Relaxed structures from a DFT study of perovskite BaZrO3; (001) film at -1% biaxial strain

They can include metastable forms, forms that only their symmetry keeps from distorting, and reference structures, such as a clean host or a free molecule. Many lattices were held, and may come from another functional. Learned potentials proposed many of the starting structures, and made any amorphous part.

A crystal, started in the perovskite structure (BaZrO3), loosely relaxed in PBEsol while clamped as a (001) film:
{"group": "Fmmm", "cell": {"a": 8.272, "b": 8.272, "c": 8.395}, "sites": [["Ba", "8g", 0.2494, 0, 0.5], ["O", "8f", 0.25, 0.25, 0.25], ["O", "8h", 0, 0.2277, 0], ["O", "8i", 0, 0, 0.2732], ["Zr", "8c", 0, 0.25, 0.25]]}

A crystal, started in the perovskite structure (BaZrO3), loosely relaxed in PBEsol while clamped as a (001) film:
{"group": "Imma", "cell": {"a": 5.849, "b": 8.395, "c": 5.849}, "sites": [["Ba", "4e", 0, 0.25, 0.0017], ["O", "4e", 0, 0.25, 0.5322], ["O", "8g", 0.25, 0.0171, 0.25], ["Zr", "4b", 0, 0, 0.5]]}

A crystal, started in the perovskite structure (BaZrO3), relaxed in PBEsol while clamped as a (001) film:
{"group": "I4/mcm", "cell": {"a": 5.849, "c": 8.425}, "sites": [["Ba", "4b", 0, 0.5, 0.25], ["O", "4a", 0, 0, 0.25], ["O", "8h", 0.2206, 0.2794, 0.5], ["Zr", "4c", 0, 0, 0]]}

A crystal, started in the perovskite structure (BaZrO3), relaxed in r2SCAN+rVV10 while clamped as a (001) film:
{"group": "I4/mcm", "cell": {"a": 5.872, "c": 8.445}, "sites": [["Ba", "4b", 0, 0.5, 0.25], ["O", "4a", 0, 0, 0.25], ["O", "8h", 0.2284, 0.2716, 0.5], ["Zr", "4c", 0, 0, 0]]}

A crystal, started in the perovskite structure (BaZrO3), relaxed in LDA while clamped as a (001) film:
{"group": "I4/mcm", "cell": {"a": 5.804, "c": 8.367}, "sites": [["Ba", "4b", 0, 0.5, 0.25], ["O", "4a", 0, 0, 0.25], ["O", "8h", 0.2178, 0.2822, 0.5], ["Zr", "4c", 0, 0, 0]]}
